Relaxed surfaces of HfTi2N3 (Pnma)

Miller indices refer to the conventional cell with roughly a = 6.2 Å, b = 4.3 Å, c = 9.2 Å. A slab's termination, or an adsorbate's site, needn't be the most stable one. Unless it was free, the lattice is the bulk crystal's, which may come from another functional.

A (010) slab (12 Hf, 36 N and 24 Ti atoms), relaxed in r2SCAN:
72
Lattice="6.1623 0 0 0 9.2186 0 0 0 25.8749" pbc="T T F"
N 0.807 0.789 7.454
N 3.818 0.79 7.485
N 0.737 3.819 7.485
N 3.889 3.82 7.454
Hf 2.299 5.366 7.542
N 0.769 6.913 7.456
N 3.85 6.915 7.456
Hf 5.38 8.462 7.542
Ti 2.322 2.247 7.677
Ti 5.403 2.362 7.677
Ti 5.411 5.359 7.692
Ti 2.33 8.469 7.692
N 2.29 5.39 9.62
N 5.371 8.438 9.62
Hf 0.79 0.78 9.706
Ti 3.827 0.772 9.708
N 2.311 2.317 9.689
N 5.392 2.293 9.689
Ti 0.745 3.837 9.708
Hf 3.871 3.829 9.706
N 5.41 5.406 9.682
Ti 0.764 6.885 9.697
Ti 3.845 6.943 9.697
N 2.329 8.422 9.682
Ti 2.325 2.257 11.808
Ti 5.406 2.352 11.808
Hf 2.278 5.391 11.834
Ti 5.42 5.387 11.795
Ti 2.339 8.441 11.795
Hf 5.36 8.437 11.834
N 0.793 0.777 11.877
N 3.827 0.792 11.89
N 0.745 3.817 11.89
N 3.874 3.832 11.877
N 0.766 6.925 11.876
N 3.847 6.903 11.876
Hf 0.803 0.782 14.041
N 2.316 2.316 13.999
N 5.397 2.293 13.999
Hf 3.884 3.827 14.041
N 2.288 5.387 13.998
N 5.417 5.401 13.985
N 2.336 8.426 13.985
N 5.369 8.441 13.998
Ti 3.824 0.777 14.079
Ti 0.742 3.832 14.079
Ti 0.757 6.867 14.067
Ti 3.838 6.961 14.067
N 3.833 0.796 16.192
Ti 2.317 2.276 16.178
Ti 5.399 2.334 16.178
N 0.752 3.813 16.192
Hf 2.291 5.389 16.169
Ti 5.417 5.381 16.167
N 0.77 6.926 16.186
N 3.851 6.902 16.186
Ti 2.336 8.447 16.167
Hf 5.372 8.439 16.169
N 0.791 0.78 16.255
N 3.872 3.829 16.255
Ti 3.833 0.75 18.183
Ti 0.752 3.859 18.183
Ti 0.759 6.856 18.198
Ti 3.841 6.971 18.198
Hf 0.782 0.757 18.332
Hf 3.863 3.852 18.332
N 2.312 2.303 18.419
N 5.394 2.306 18.419
N 2.274 5.399 18.421
N 5.425 5.4 18.39
N 2.344 8.428 18.39
N 5.355 8.429 18.421

A (203) slab (20 Hf, 60 N and 40 Ti atoms), relaxed in r2SCAN:
120
Lattice="4.35 0 0 0 26.1093 0 0 0 23.7795" pbc="T T F"
N 3.262 2.237 7.406
N 1.087 21.68 7.393
N 3.262 23.891 7.406
N 1.087 26.087 7.371
N 1.087 4.414 7.485
N 3.262 6.596 7.512
N 1.087 17.324 7.526
N 3.262 19.455 7.482
Hf 3.262 21.676 7.501
Hf 3.262 26.067 7.515
Hf 1.087 2.25 7.563
Hf 1.087 6.6 7.621
N 1.087 8.793 7.579
N 3.262 10.898 7.588
N 1.087 13.039 7.604
N 3.262 15.152 7.566
Ti 1.087 23.928 7.638
Ti 3.262 4.414 7.707
Ti 1.087 15.139 7.73
Ti 3.262 17.351 7.702
Ti 1.087 19.414 7.671
Ti 3.262 8.784 7.766
Ti 1.087 10.908 7.764
Ti 3.262 13.026 7.761
N 3.262 0.005 9.58
N 1.087 2.181 9.643
N 3.262 21.721 9.611
N 1.087 23.942 9.637
Ti 3.262 23.922 9.64
Ti 1.087 26.069 9.631
Ti 3.262 2.231 9.661
Ti 1.087 4.357 9.688
N 3.262 4.384 9.684
N 1.087 6.552 9.705
Ti 3.262 6.578 9.716
Ti 3.262 19.505 9.706
N 1.087 19.553 9.704
Hf 1.087 21.732 9.673
Ti 1.087 8.719 9.76
N 3.262 8.678 9.805
N 1.087 10.875 9.806
Hf 3.262 10.87 9.805
Ti 1.087 13.036 9.773
N 3.262 13.034 9.829
N 1.087 15.166 9.796
Hf 3.262 15.177 9.801
Hf 1.087 17.387 9.765
N 3.262 17.388 9.774
Ti 1.087 23.916 11.729
Hf 3.262 26.097 11.742
Ti 1.087 2.195 11.76
N 3.262 2.164 11.824
Ti 1.087 19.555 11.846
N 3.262 19.582 11.825
N 1.087 21.754 11.816
Ti 3.262 21.791 11.78
N 3.262 23.896 11.794
N 1.087 26.101 11.762
N 1.087 4.323 11.865
Hf 3.262 4.318 11.861
N 3.262 6.55 11.915
Hf 1.087 6.555 11.919
Ti 3.262 17.427 11.934
N 1.087 8.709 11.955
Ti 3.262 8.678 12.02
Hf 1.087 10.885 12.037
N 3.262 10.881 12.017
N 1.087 13.087 11.985
Ti 1.087 15.191 12
N 3.262 15.229 11.963
N 1.087 17.4 11.954
Ti 3.262 13.067 12.05
Hf 1.087 0.003 13.975
N 3.262 -0.002 13.974
N 1.087 2.195 13.975
Ti 3.262 2.154 14.02
N 1.087 19.595 14.005
Hf 3.262 19.595 14.014
Hf 1.087 21.805 13.978
N 3.262 21.816 13.983
N 1.087 23.949 13.95
Ti 3.262 23.946 14.006
Ti 1.087 4.295 14.063
N 3.262 4.321 14.075
N 1.087 6.489 14.096
Ti 3.262 6.516 14.092
Ti 1.087 8.642 14.118
N 3.262 8.692 14.137
Ti 3.262 10.914 14.149
N 3.262 13.04 14.142
Ti 1.087 13.061 14.139
Hf 3.262 15.251 14.107
N 3.262 17.43 14.075
Ti 1.087 17.477 14.073
N 1.087 10.868 14.2
N 1.087 15.261 14.169
Ti 1.087 2.089 16.014
Ti 3.262 21.843 16.05
Ti 1.087 23.957 16.018
Ti 3.262 26.075 16.015
Ti 1.087 6.459 16.072
Ti 3.262 13.055 16.141
Ti 3.262 17.568 16.109
Ti 1.087 19.632 16.077
N 3.262 2.08 16.2
Hf 3.262 4.273 16.158
Hf 3.262 8.623 16.216
N 1.087 21.83 16.214
N 3.262 23.943 16.176
N 1.087 26.084 16.191
N 1.087 4.277 16.268
N 3.262 6.459 16.294
Hf 1.087 10.915 16.264
Hf 1.087 15.306 16.279
N 1.087 17.528 16.298
N 3.262 19.659 16.254
N 1.087 8.636 16.373
N 3.262 10.895 16.409
N 1.087 13.092 16.373
N 3.262 15.302 16.387

A (102) slab (12 Hf, 36 N and 24 Ti atoms), relaxed in r2SCAN with the first 28 atoms held:
72
Lattice="4.35 0 0 0 15.3909 0 0 0 25.8078" pbc="T T F"
N 1.087 6.621 10.926
Ti 3.262 6.641 10.911
Ti 1.087 4.429 11.225
N 3.262 4.467 11.191
N 1.087 2.343 11.502
Ti 3.262 2.334 11.525
Hf 1.087 0.174 11.844
N 3.262 0.167 11.839
N 1.087 13.403 12.119
Ti 3.262 13.38 12.164
Hf 1.087 11.272 12.439
N 3.262 11.265 12.435
N 1.087 9.061 12.735
Hf 3.262 9.054 12.731
Ti 1.087 6.945 13.006
N 3.262 6.923 13.051
N 1.087 4.768 13.331
Hf 3.262 4.761 13.326
Ti 1.087 2.6 13.645
N 3.262 2.592 13.668
Ti 3.262 0.505 13.945
N 1.087 0.468 13.979
N 3.262 13.704 14.244
Ti 1.087 13.684 14.259
N 1.087 11.556 14.617
Ti 3.262 11.576 14.602
Ti 1.087 9.364 14.916
N 3.262 9.401 14.882
N 3.262 14.634 7.486
Ti 1.087 14.543 7.638
N 1.087 12.666 7.804
Ti 3.262 12.679 8.035
N 3.262 10.528 8.098
Hf 1.087 10.575 8.222
N 1.087 8.435 8.429
Ti 3.262 8.477 8.636
N 3.262 6.346 8.665
Hf 1.087 6.345 8.845
N 1.087 4.134 8.96
Hf 3.262 4.162 9.129
N 3.262 2.047 9.352
Ti 1.087 2.12 9.532
Hf 3.262 15.32 9.518
N 1.087 15.271 9.567
Ti 1.087 13.054 9.967
N 3.262 13.051 10.01
N 1.087 10.893 10.283
Ti 3.262 10.896 10.29
Ti 1.087 8.742 10.612
N 3.262 8.762 10.588
N 1.087 7.29 15.151
Ti 3.262 7.285 15.18
Hf 1.087 5.147 15.479
N 3.262 5.133 15.49
N 1.087 2.955 15.786
Ti 3.262 2.965 15.831
Hf 1.087 0.746 16.238
N 3.262 0.792 16.218
Hf 3.262 13.897 16.331
N 1.087 13.944 16.46
Ti 1.087 11.799 16.567
N 3.262 11.831 16.8
Hf 3.262 9.687 16.966
N 1.087 9.695 17.095
Ti 1.087 7.532 17.169
N 3.262 7.542 17.349
Ti 3.262 5.453 17.49
N 1.087 5.516 17.668
Ti 1.087 3.406 17.783
N 3.262 3.449 17.975
Ti 3.262 1.562 18.151
N 1.087 1.447 18.303

A (101) slab (8 Hf, 24 N and 16 Ti atoms), relaxed in r2SCAN:
48
Lattice="4.35 0 0 0 11.0886 0 0 0 24.796" pbc="T T F"
N 3.262 3.395 7.452
Hf 1.087 3.389 7.561
N 1.087 5.377 7.917
Ti 3.262 5.38 8.143
N 3.262 7.512 8.322
Hf 1.087 7.501 8.444
N 1.087 9.633 8.768
Ti 3.262 9.563 8.95
N 3.262 0.564 9.16
Ti 1.087 0.505 9.292
Ti 3.262 2.595 9.466
N 1.087 2.77 9.541
N 3.262 4.916 10.034
Ti 1.087 4.921 10.057
N 1.087 7.042 10.48
Ti 3.262 7.114 10.505
Ti 1.087 9.138 10.915
N 3.262 9.142 10.958
N 1.087 0.205 11.283
Hf 3.262 0.204 11.338
Ti 1.087 2.38 11.604
N 3.262 2.341 11.679
Hf 3.262 4.44 12.136
N 1.087 4.451 12.166
N 3.262 6.638 12.63
Hf 1.087 6.648 12.66
N 1.087 8.748 13.117
Ti 3.262 8.709 13.192
Hf 1.087 10.885 13.458
N 3.262 10.884 13.513
N 1.087 1.946 13.838
Ti 3.262 1.951 13.881
Ti 1.087 3.975 14.291
N 3.262 4.047 14.316
Ti 3.262 6.168 14.739
N 1.087 6.173 14.762
N 3.262 8.319 15.255
Ti 1.087 8.493 15.33
Ti 3.262 10.583 15.504
N 1.087 10.525 15.636
Ti 1.087 1.526 15.846
N 3.262 1.455 16.028
Hf 3.262 3.587 16.352
N 1.087 3.576 16.474
Ti 1.087 5.708 16.653
N 3.262 5.711 16.879
Hf 3.262 7.7 17.235
N 1.087 7.693 17.344
